Relaxed surfaces of Nd5S5B4C4 (Cmce)

Miller indices refer to the conventional cell with roughly a = 40.1 Å, b = 5.4 Å, c = 5.4 Å. A slab's termination, or an adsorbate's site, needn't be the most stable one. Unless it was free, the lattice is the bulk crystal's, which may come from another functional.

A (100) slab (8 B, 8 C, 10 Nd and 10 S atoms), relaxed in r2SCAN+rVV10:
36
Lattice="5.4066 0 0 0 5.4069 0 0 0 33.5884" pbc="T T F"
S 0 0 7.685
S 2.703 2.703 7.685
Nd 2.703 0 8.683
Nd 0 2.703 8.683
B 0.745 0.745 10.822
C 4.536 0.871 10.839
C 1.833 1.833 10.839
B 3.449 1.958 10.822
B 1.958 3.449 10.822
C 3.574 3.574 10.839
C 0.871 4.536 10.839
B 4.661 4.661 10.822
Nd 2.703 0 12.816
Nd 0 2.703 12.816
S 0 0 13.949
S 2.703 2.703 13.949
Nd 0 0 16.794
S 2.703 0 16.794
S 0 2.703 16.794
Nd 2.703 2.703 16.794
S 0 0 19.639
S 2.703 2.703 19.639
Nd 2.703 0 20.772
Nd 0 2.703 20.772
C 4.536 0.871 22.75
C 1.833 1.833 22.75
C 3.574 3.574 22.75
C 0.871 4.536 22.75
B 0.745 0.745 22.766
B 3.449 1.958 22.766
B 1.958 3.449 22.766
B 4.661 4.661 22.766
Nd 2.703 0 24.906
Nd 0 2.703 24.906
S 0 0 25.904
S 2.703 2.703 25.904

A (201) slab (16 B, 16 C, 20 Nd and 20 S atoms), relaxed in r2SCAN+rVV10 with the first 32 atoms held:
72
Lattice="5.4066 0 0 -2.7033 20.8189 0 0 0 25.417" pbc="T T F"
S 0 6.259 10.664
C 0.869 9.482 10.697
Nd 2.703 15.797 10.898
S 0 14.903 11.139
B 0.747 18.06 11.063
C -0.869 18.107 11.177
Nd 0 3.511 11.403
S 2.703 3.511 11.403
C 3.572 9.733 11.629
B 1.956 9.78 11.743
S 2.703 12.937 11.668
Nd 0 12.043 11.908
S 0 0.762 12.142
C 1.834 18.358 12.109
B -1.956 18.374 12.231
Nd 0 20.49 12.436
Nd 0 8.052 12.981
B 3.45 10.168 13.186
S 2.703 6.961 13.275
C 1.834 10.185 13.308
Nd 0 16.499 13.509
S 2.703 15.605 13.749
B 1.956 18.762 13.674
C -1.834 18.809 13.788
S 0 4.213 14.014
Nd 2.703 4.213 14.014
C -0.869 10.435 14.24
S 0 13.639 14.278
B 0.747 10.483 14.354
Nd 2.703 12.745 14.519
C 0.869 19.06 14.72
S 2.703 1.464 14.753
S 2.83 5.661 7.946
Nd 0.16 6.554 7.995
C 1.892 8.823 8.257
B 3.295 8.884 8.328
S 2.594 14.222 8.289
Nd -0.116 15.013 8.443
S 0.052 3.305 8.475
Nd 2.743 2.889 8.751
C -1.909 17.415 8.768
B 2.098 17.41 8.797
S -0.081 12.235 8.976
C -0.848 8.907 9.055
B 0.728 9.094 9.163
Nd 2.624 11.45 9.264
S 2.721 0.18 9.496
C 0.847 17.595 9.516
B -0.721 17.69 9.63
Nd 2.731 19.752 9.858
Nd 2.734 7.329 10.426
B -0.732 9.439 10.604
B -0.732 19.103 14.813
Nd 0.031 0.394 14.991
Nd 2.731 8.79 15.559
B -0.721 10.852 15.787
S 0.018 7.543 15.921
C 0.847 10.947 15.901
Nd 2.624 17.092 16.153
B 0.728 19.448 16.254
S -0.081 16.307 16.441
C -0.848 19.635 16.362
B 2.098 11.132 16.619
C 3.497 11.127 16.649
Nd 0.04 4.835 16.666
S 2.756 4.418 16.942
Nd -0.116 13.529 16.974
S 2.594 14.32 17.128
B -2.111 19.658 17.089
C 1.892 19.719 17.16
Nd 2.863 1.169 17.422
S 0.126 2.063 17.471

A (310) slab (24 B, 24 C, 30 Nd and 30 S atoms), relaxed in r2SCAN+rVV10 with the first 41 atoms held:
108
Lattice="5.4069 0 0 0 21.6786 0 0 0 30.1442" pbc="T T F"
S 0 17.633 12.356
Nd 2.703 17.633 12.356
B 0.747 2.22 12.774
C 4.538 2.159 12.881
Nd 2.703 4.486 12.883
S 0 5.344 13.229
B 0.747 10.809 13.324
C 4.538 10.779 13.443
Nd 2.703 12.935 13.376
S 2.703 20.273 13.421
C 1.834 1.798 13.776
S 0 13.982 13.798
Nd 0 21.32 13.843
B 3.45 1.768 13.896
S 2.703 7.233 13.991
Nd 0 8.091 14.337
C 1.834 10.418 14.338
B 3.45 10.357 14.446
Nd 0 16.622 14.863
S 2.703 16.622 14.863
B 1.956 1.209 15.281
C 3.573 1.148 15.388
Nd 0 3.475 15.39
S 2.703 4.333 15.736
B 1.956 9.798 15.831
Nd 0 11.924 15.883
S 0 19.262 15.928
C 3.573 9.768 15.95
C 0.869 0.787 16.283
S 2.703 12.971 16.305
B 4.66 0.756 16.403
Nd 2.703 20.309 16.35
S 0 6.221 16.498
Nd 2.703 7.079 16.844
C 0.869 9.406 16.845
B 4.66 9.346 16.953
S 0 15.611 17.37
Nd 2.703 15.611 17.37
B 0.747 0.197 17.788
C 4.538 0.137 17.895
Nd 2.703 2.464 17.897
Nd 2.838 6.546 8.047
S 0.115 7.377 7.966
C 4.579 4.172 8.147
B 0.574 4.169 8.161
S 2.645 0.544 8.521
B 0.584 12.691 8.702
C 4.588 12.747 8.676
Nd 2.883 15.058 8.692
S 0.155 15.904 8.71
Nd 5.353 1.682 8.892
C 1.83 3.954 8.852
S 2.751 9.279 8.865
B 3.393 3.796 8.971
Nd 0.017 10.009 9.243
C 1.849 12.571 9.412
B 3.418 12.35 9.525
S 2.785 18.052 9.488
Nd 0.067 18.555 9.753
B 1.927 3.278 10.333
Nd 0.043 5.539 10.421
C 3.505 3.185 10.462
S 2.749 6.412 10.753
B 1.943 11.844 10.877
S 5.387 21.175 10.912
C 3.521 11.765 11.007
Nd 0.064 13.968 10.973
Nd 2.682 0.649 11.287
C 0.822 2.801 11.27
B 4.623 2.785 11.418
S 0.02 8.287 11.446
S 2.773 14.985 11.41
Nd 2.714 9.139 11.799
C 0.836 11.42 11.837
B 4.642 11.361 11.958
S 5.394 3.294 18.279
B 0.778 8.79 18.309
Nd 2.717 10.892 18.362
S 2.616 18.239 18.383
C 4.58 8.772 18.455
C 1.863 21.494 18.742
S 0.003 12.067 18.831
Nd 5.33 19.279 18.764
B 3.436 21.411 18.862
S 2.662 5.167 18.978
Nd 5.368 6.036 19.308
C 1.896 8.395 19.275
B 3.472 8.297 19.397
Nd 5.368 14.675 20.114
B 1.97 20.936 20.217
S 2.657 15.014 20.252
C 3.543 20.7 20.333
Nd 5.397 1.578 20.477
B 2.008 7.781 20.761
Nd 0.038 9.855 20.798
S 2.664 2.302 20.856
C 3.572 7.646 20.883
S 5.239 17.392 21.047
B 4.812 20.588 21.042
Nd 2.485 18.366 21.111
C 0.81 20.533 21.087
S 2.722 10.908 21.276
C 0.818 7.411 21.584
B 4.825 7.409 21.578
Nd 2.579 5.01 21.676
S 5.302 4.197 21.774
Nd 2.678 13.292 22.381
S 5.383 13.489 22.737

A (310) slab (24 B, 24 C, 30 Nd and 30 S atoms), relaxed in r2SCAN+rVV10 with the first 54 atoms held:
108
Lattice="5.4069 0 0 0 21.6786 0 0 0 31.5748" pbc="T T F"
S 0 15.611 12.247
Nd 2.703 15.611 12.247
B 0.747 0.197 12.665
C 4.538 0.137 12.772
Nd 2.703 2.464 12.774
S 0 3.322 13.12
B 0.747 8.787 13.215
C 4.538 8.756 13.335
Nd 2.703 10.913 13.267
S 2.703 18.251 13.312
S 0 11.96 13.69
Nd 0 19.298 13.735
C 1.834 21.454 13.667
B 3.45 21.424 13.787
S 2.703 5.21 13.882
Nd 0 6.068 14.228
C 1.834 8.395 14.229
B 3.45 8.334 14.337
Nd 0 14.6 14.754
S 2.703 14.6 14.754
B 1.956 20.865 15.172
Nd 0 1.452 15.281
C 3.573 20.804 15.279
S 2.703 2.311 15.627
B 1.956 7.776 15.722
C 3.573 7.745 15.842
Nd 0 9.901 15.774
S 0 17.239 15.819
S 2.703 10.949 16.197
Nd 2.703 18.286 16.242
C 0.869 20.443 16.174
B 4.66 20.412 16.294
S 0 4.199 16.389
Nd 2.703 5.057 16.735
C 0.869 7.384 16.736
B 4.66 7.323 16.844
S 0 13.588 17.261
Nd 2.703 13.588 17.261
B 0.747 19.853 17.679
Nd 2.703 0.441 17.788
C 4.538 19.793 17.786
S 0 1.299 18.134
B 0.747 6.764 18.229
C 4.538 6.734 18.348
Nd 2.703 8.89 18.281
S 2.703 16.228 18.326
S 0 9.937 18.704
Nd 0 17.275 18.749
C 1.834 19.432 18.681
B 3.45 19.401 18.801
S 2.703 3.188 18.896
Nd 0 4.046 19.242
C 1.834 6.373 19.243
B 3.45 6.312 19.351
S 5.32 4.349 7.628
Nd 2.616 4.912 7.924
S 2.623 7.447 8.629
B 0.566 10.801 8.606
C 4.567 10.846 8.616
Nd 2.898 13.127 8.609
S 0.171 13.952 8.569
Nd 5.308 8.324 9.33
C 1.821 10.616 9.323
B 3.387 10.424 9.445
S 2.78 16.154 9.367
Nd 0.06 16.576 9.699
Nd 5.291 3.326 10.324
C 3.501 1.101 10.445
B 2.101 1.086 10.483
S 2.61 4.276 10.493
B 1.924 9.869 10.772
S 0.026 19.157 10.76
C 3.499 9.764 10.897
Nd 0.072 12.063 10.895
C 0.846 0.823 11.174
S 5.344 6.196 11.227
B 4.684 0.706 11.284
S 2.78 12.994 11.315
Nd 2.739 20.327 11.278
Nd 2.647 7.071 11.69
C 0.812 9.394 11.714
B 4.62 9.356 11.863
Nd 0.041 12.47 19.907
S 2.748 12.828 20.012
B 1.931 18.87 20.179
C 3.526 18.756 20.256
Nd 5.353 21.122 20.355
S 2.642 0.281 20.708
B 1.975 5.785 20.737
C 3.543 5.666 20.83
Nd 0.038 7.968 20.826
S 0.1 15.17 20.859
S 2.739 9.022 21.15
C 0.775 18.517 21.098
Nd 2.803 16.137 21.161
B 4.616 18.411 21.239
B 4.8 5.438 21.518
S 5.312 2.158 21.611
Nd 2.601 2.955 21.588
C 0.791 5.435 21.568
S 0.059 11.126 22.427
Nd 2.762 11.574 22.448
B 0.704 17.929 22.554
C 4.519 17.667 22.709
B 3.209 17.642 23.324
C 1.815 17.361 23.402
S 2.857 14.212 23.536
Nd 0.251 15.443 23.619

A (110) slab (16 B, 16 C, 20 Nd and 20 S atoms), relaxed in r2SCAN+rVV10 with the first 28 atoms held:
72
Lattice="5.4069 0 0 0 20.2854 0 0 0 26.8213" pbc="T T F"
S 2.703 2.101 11.348
Nd 0 3.22 11.499
Nd 0 7.316 12.05
C 0.869 13.423 11.994
B 4.66 13.391 12.113
S 2.703 8.233 12.173
S 0 10.251 12.444
B 1.956 5.093 12.504
C 3.573 5.061 12.623
Nd 2.703 11.168 12.568
Nd 2.703 15.265 13.118
S 0 16.384 13.269
C 0.869 4.932 13.58
B 0.747 13.192 13.593
Nd 0 19.205 13.648
S 2.703 19.205 13.648
B 4.66 4.932 13.703
C 4.538 13.192 13.717
S 0 1.74 14.027
Nd 2.703 2.859 14.178
Nd 2.703 6.956 14.729
C 1.834 13.063 14.673
B 3.45 13.031 14.792
S 0 7.873 14.852
S 2.703 9.891 15.123
B 0.747 4.733 15.183
Nd 0 10.808 15.247
C 4.538 4.701 15.302
S 0.191 17.054 7.731
Nd 2.97 15.893 7.966
S 2.811 0.083 8.061
Nd 0.102 19.925 8.177
S 0.127 2.499 8.613
C 4.596 13.93 8.584
B 0.595 13.859 8.655
Nd 2.855 3.39 8.96
S 0.044 8.528 9.284
C 1.867 13.925 9.357
Nd 2.756 7.75 9.504
B 3.443 13.714 9.537
S 2.713 10.604 9.65
Nd 5.393 11.387 9.888
C 4.535 5.385 9.984
B 0.582 5.431 10.061
Nd 0.102 15.742 10.512
S 2.813 16.804 10.536
S 0.061 19.343 10.817
C 1.82 5.264 10.872
Nd 2.763 19.634 10.856
B 3.429 5.275 11.041
B 1.97 13.582 10.96
C 3.544 13.521 11.092
Nd 0.027 15.029 15.812
S 2.721 16.026 15.891
C 1.852 4.581 16.188
B 1.974 12.87 16.264
B 3.435 4.6 16.351
C 3.545 12.762 16.385
S 0.006 18.387 16.419
Nd 2.708 18.83 16.359
S 2.702 1.321 16.672
Nd 5.368 2.607 16.881
B 4.803 12.726 17.103
C 0.794 12.74 17.157
Nd 5.329 6.7 17.447
S 2.621 7.57 17.575
B 1.96 4.436 17.835
Nd 2.586 10.373 17.799
C 3.499 4.4 17.925
S 5.292 9.635 18.017
C 0.704 4.387 18.617
B 4.729 4.383 18.691

A (401) slab (24 B, 24 C, 30 Nd and 30 S atoms), relaxed in r2SCAN+rVV10 with the first 44 atoms held:
108
Lattice="5.4066 0 0 -2.7033 22.8282 0 0 0 29.9794" pbc="T T F"
Nd 2.703 13.544 12.339
S 2.703 7.629 12.451
B 0.747 20.489 12.522
C -0.869 11.232 12.596
C -0.869 20.561 12.622
B 0.747 11.304 12.696
S 0 1.335 12.767
Nd 2.703 18.248 12.879
Nd 2.703 0.341 13.302
S 0 17.433 13.317
C 1.834 21.018 13.472
B -1.956 21.062 13.587
S 0 5.122 13.799
Nd 2.703 5.122 13.799
B -0.747 12.012 14.012
C 0.869 12.055 14.127
Nd 2.703 9.904 14.297
S 2.703 15.64 14.282
Nd 0 14.825 14.72
S 0 8.91 14.832
B 1.956 21.769 14.903
C 3.572 12.512 14.977
C -1.834 21.841 15.003
S 2.703 2.616 15.148
B 1.956 12.584 15.077
Nd 0 19.529 15.26
Nd 0 1.621 15.682
S 2.703 18.714 15.698
C 0.869 22.299 15.852
B -0.747 22.342 15.968
Nd 0 6.403 16.18
S 2.703 6.403 16.18
B 3.45 13.292 16.393
C 1.834 13.336 16.508
Nd 0 11.185 16.678
S 0 16.921 16.662
Nd 2.703 16.106 17.101
S 2.703 10.19 17.213
B 3.45 0.222 17.283
C 1.834 0.294 17.383
C -0.869 13.793 17.358
S 0 3.896 17.528
B 0.747 13.865 17.458
Nd 2.703 20.809 17.64
C -0.827 18.012 8.146
S 2.65 21.654 8.106
B 0.576 18.011 8.155
S 0.161 14.84 8.272
Nd 2.872 15.672 8.293
S -0.014 2.767 8.608
Nd -0.054 20.537 8.602
C 1.83 18.318 8.817
Nd 2.688 2.299 8.938
B -2.014 18.488 8.923
S 2.823 13.068 9.422
C 0.83 9.621 9.544
B -0.575 9.693 9.598
Nd 2.522 7.491 9.734
Nd 0.115 12.407 9.845
S -0.12 6.489 9.995
B 1.93 19.157 10.213
C 3.561 9.865 10.29
C -1.9 19.265 10.331
S 2.681 0.083 10.422
B 1.987 10.11 10.378
Nd 0.057 16.923 10.557
Nd 2.683 21.859 10.88
S 2.763 16.103 10.973
S 2.677 4.016 11.077
C 0.824 19.739 11.092
Nd -0.023 3.86 11.196
B -0.782 19.771 11.238
B 3.445 10.732 11.671
C 1.869 10.828 11.782
S 0.026 14.319 11.871
Nd -0.03 8.63 11.996
Nd 2.674 2.896 17.984
S 0.026 20.035 18.108
C 4.572 0.697 18.197
B 0.742 0.793 18.308
B -0.782 14.582 18.741
Nd 2.681 7.665 18.784
S -0.026 7.51 18.902
C 0.824 14.614 18.887
S 2.763 18.251 19.006
Nd 2.683 12.495 19.099
Nd 0.057 17.431 19.422
B 4.69 1.416 19.601
S -0.023 11.443 19.557
C 3.506 15.089 19.648
C 0.857 1.661 19.69
B 1.93 15.197 19.766
S 2.583 5.037 19.984
Nd 0.115 21.947 20.134
Nd -0.182 4.034 20.246
B 2.128 1.832 20.382
C 3.533 1.904 20.435
S 2.823 21.285 20.557
Nd -0.015 9.227 21.041
B 3.393 15.866 21.057
C 1.83 16.036 21.162
S 2.689 8.759 21.372
Nd -0.054 13.817 21.377
Nd 2.872 18.682 21.687
S 0.161 19.514 21.707
C -0.827 16.341 21.834
B 0.576 16.343 21.824
S 2.65 12.699 21.873

A (401) slab (24 B, 24 C, 30 Nd and 30 S atoms), relaxed in r2SCAN+rVV10 with the first 60 atoms held:
108
Lattice="5.4066 0 0 -2.7033 22.8282 0 0 0 31.7613" pbc="T T F"
C 3.572 4.593 11.982
B 1.956 4.636 12.097
Nd 0 11.526 12.309
S 2.703 11.526 12.309
B -1.956 18.415 12.522
C 1.834 18.458 12.637
Nd 0 16.307 12.807
S 0 22.043 12.792
Nd 2.703 21.228 13.23
S 2.703 15.313 13.342
B 3.45 5.344 13.413
C 1.834 5.416 13.513
C -0.869 18.915 13.487
B 0.747 18.988 13.587
S 0 9.019 13.658
Nd 0 3.103 13.77
S 2.703 2.289 14.208
Nd 2.703 8.024 14.193
C 4.537 5.873 14.362
B 0.747 5.917 14.478
S 0 12.806 14.69
Nd 2.703 12.806 14.69
B -0.747 19.695 14.903
C 0.869 19.739 15.018
S 0 0.495 15.172
Nd 2.703 17.588 15.188
Nd 0 22.509 15.611
S 0 16.594 15.723
B -0.747 6.625 15.794
C 0.869 6.697 15.894
C -1.834 20.196 15.868
S 2.703 10.299 16.039
B 1.956 20.268 15.968
Nd 2.703 4.384 16.151
S 0 3.569 16.589
Nd 0 9.305 16.573
C 3.572 7.154 16.743
B 1.956 7.198 16.859
Nd 0 14.087 17.071
S 2.703 14.087 17.071
B -1.956 20.976 17.283
C 1.834 21.019 17.399
S 2.703 1.776 17.553
Nd 0 18.869 17.569
Nd 0 0.961 17.992
S 2.703 17.874 18.104
B 3.45 7.905 18.174
C -0.869 21.477 18.249
C 1.834 7.978 18.274
B 0.747 21.549 18.349
S 0 11.58 18.419
Nd 0 5.665 18.531
S 2.703 4.85 18.97
Nd 2.703 10.586 18.954
C -0.869 8.435 19.124
B 0.747 8.478 19.24
S 0 15.367 19.452
Nd 2.703 15.367 19.452
B -0.747 22.256 19.664
C 0.869 22.3 19.78
Nd 0.253 13.909 8.205
C 1.813 15.881 8.165
B 3.209 16.156 8.207
S 2.861 12.746 8.49
C -0.89 16.243 8.831
S 2.658 0.682 8.881
B 0.697 16.522 8.95
Nd 5.357 0.179 9.209
S 0.031 9.901 9.886
Nd 2.73 10.233 9.895
B -0.78 17.126 10.209
S 2.675 20.596 10.218
C 0.788 17.247 10.35
Nd 2.8 14.948 10.537
S 0.102 14 10.964
Nd -0.028 19.721 10.961
C -1.863 17.617 11.15
B 1.948 17.711 11.226
C 0.81 4.179 11.266
B 4.819 4.241 11.339
S 2.738 7.791 11.306
Nd 2.616 1.969 11.443
S -0.06 1.051 11.718
Nd 0.048 6.837 11.782
S -0.06 3.014 20.043
Nd 2.751 20.056 19.979
Nd 2.616 2.096 20.318
B 2.116 22.652 20.422
B -0.755 9.182 20.535
S 0.035 19.102 20.456
C -1.893 22.714 20.496
C 0.841 9.276 20.611
Nd 2.675 7.172 20.8
S 2.805 12.893 20.797
Nd 0.097 11.945 21.224
C 3.492 9.646 21.411
S -0.029 6.297 21.543
B 1.923 9.767 21.552
Nd 0.027 16.66 21.866
S 2.735 16.992 21.876
Nd -0.049 3.886 22.552
B 3.401 10.371 22.812
S 2.658 3.383 22.88
C 1.813 10.649 22.931
S 0.158 14.147 23.272
B 0.505 10.737 23.554
C -0.891 11.012 23.596
Nd 2.957 12.984 23.556

A (711) slab (32 B, 32 C, 40 Nd and 40 S atoms), relaxed in r2SCAN+rVV10 with the first 54 atoms held:
144
Lattice="7.6462 0 0 -1.9123 24.1504 0 0 0 28.2648" pbc="T T F"
Nd 1.911 16.604 11.923
Nd 5.734 16.604 11.923
Nd 0 6.75 12.253
Nd 3.823 6.75 12.253
B -1.057 13.888 12.411
B 1.056 13.888 12.411
C 2.594 13.901 12.42
C 5.052 13.901 12.42
Nd 0 20.973 12.534
Nd 3.823 20.973 12.534
C 4.506 3.894 12.648
C 6.964 3.894 12.648
B 0.855 3.908 12.657
B 2.968 3.908 12.657
Nd 1.911 11.045 12.815
Nd 5.735 11.045 12.815
Nd 0 1.191 13.145
Nd 3.823 1.191 13.145
B 3.823 13.302 13.29
C 0 13.22 13.443
B 5.735 3.323 13.537
C 1.912 3.213 13.671
S 0 9.216 13.894
S 3.823 9.216 13.894
S 0 16.485 14.14
S 3.823 16.485 14.14
S 1.911 19.914 14.125
S 5.734 19.914 14.125
S 0 23.343 14.111
S 3.823 23.343 14.111
S 1.912 6.462 14.357
S 5.735 6.462 14.357
C 3.823 12.464 14.579
B 0 12.355 14.714
C 5.735 2.457 14.808
B 1.912 2.375 14.96
Nd 1.911 14.486 15.105
Nd 5.735 14.486 15.105
Nd 0 4.632 15.436
Nd 3.823 4.632 15.436
C 1.229 11.783 15.602
B 2.767 11.77 15.593
B 4.879 11.769 15.593
C 6.417 11.783 15.602
Nd 0 18.855 15.717
Nd 3.823 18.855 15.717
C 0.683 1.776 15.831
C 3.141 1.776 15.831
B 4.679 1.79 15.84
B 6.791 1.79 15.84
Nd 1.912 8.927 15.998
Nd 5.735 8.927 15.998
Nd 1.911 23.223 16.328
Nd 5.734 23.223 16.328
S 1.913 10.741 7.921
S 3.822 20.615 7.901
S 5.734 10.968 7.958
S -0.049 1.053 8.105
S 3.873 1.053 8.105
C 3.823 16.817 8.446
B 0.001 16.647 8.688
Nd 2.082 18.489 8.724
Nd 5.563 18.491 8.726
B 1.912 6.056 8.783
C 5.735 7.038 8.854
Nd -0.115 9.13 9.028
Nd 3.94 9.125 9.026
Nd 3.823 23.304 9.006
C -1.247 15.865 9.247
C 1.249 15.861 9.239
B 2.793 15.893 9.202
B 4.853 15.899 9.204
Nd 0 23.699 9.19
C 0.616 5.778 9.354
C 3.208 5.779 9.355
B 4.729 6.009 9.461
B 6.741 6.009 9.461
Nd 1.915 13.051 9.603
Nd 5.741 13.164 9.703
Nd -0.049 3.193 9.976
Nd 3.873 3.193 9.976
B 0.008 15.282 10.058
C 3.82 15.104 10.169
B 1.912 5.297 10.302
C 5.735 5.234 10.463
S 0.011 11.386 10.747
S 3.817 11.379 10.746
S 5.765 22.246 10.843
S 1.881 22.25 10.846
S 5.736 1.276 11.034
S 0.001 18.59 10.956
S 1.911 1.439 11.062
S 1.911 8.521 11.053
S 3.822 18.554 11.075
S 5.735 8.654 11.246
C -0.001 14.564 11.416
B 3.819 14.408 11.52
C 1.912 4.561 11.624
B 5.735 4.463 11.772
B 0 11.202 16.466
C 3.823 11.115 16.618
B 1.915 1.248 16.724
C 5.736 1.105 16.845
S -0.001 7.01 17.001
S -0.001 14.469 17.091
S 0.001 21.224 17.112
S 3.827 7.151 17.199
S 3.82 21.284 17.31
S 1.921 4.311 17.508
S 5.725 4.283 17.517
S 1.897 17.763 17.468
S 5.748 17.767 17.47
S 3.823 14.419 17.669
C -0.001 10.401 17.76
B 3.823 10.39 17.943
C 1.906 0.449 18.019
B 5.722 0.417 18.196
Nd 1.772 12.444 18.273
Nd 5.873 12.445 18.273
Nd 0.015 2.567 18.57
Nd 3.81 2.715 18.703
B 1.004 9.645 18.775
B 6.639 9.646 18.776
C 2.525 9.885 18.885
C 5.119 9.889 18.887
B -1.001 23.815 19.021
B 0.985 23.822 19.023
Nd -0.001 16.443 19.127
C 2.512 24.01 19.108
C 5.113 23.996 19.103
Nd 1.795 6.584 19.218
Nd 5.855 6.563 19.218
Nd 3.822 17.089 19.167
C -0.002 8.624 19.393
Nd 1.751 20.936 19.397
Nd 5.888 20.933 19.394
B 3.822 9.604 19.452
C -0.006 22.801 19.681
B 3.813 23.698 19.66
S 0 13.737 20.149
S 0.013 4.726 20.313
S -0.002 19.016 20.339
S 3.82 4.974 20.364
S 3.82 19.448 20.572
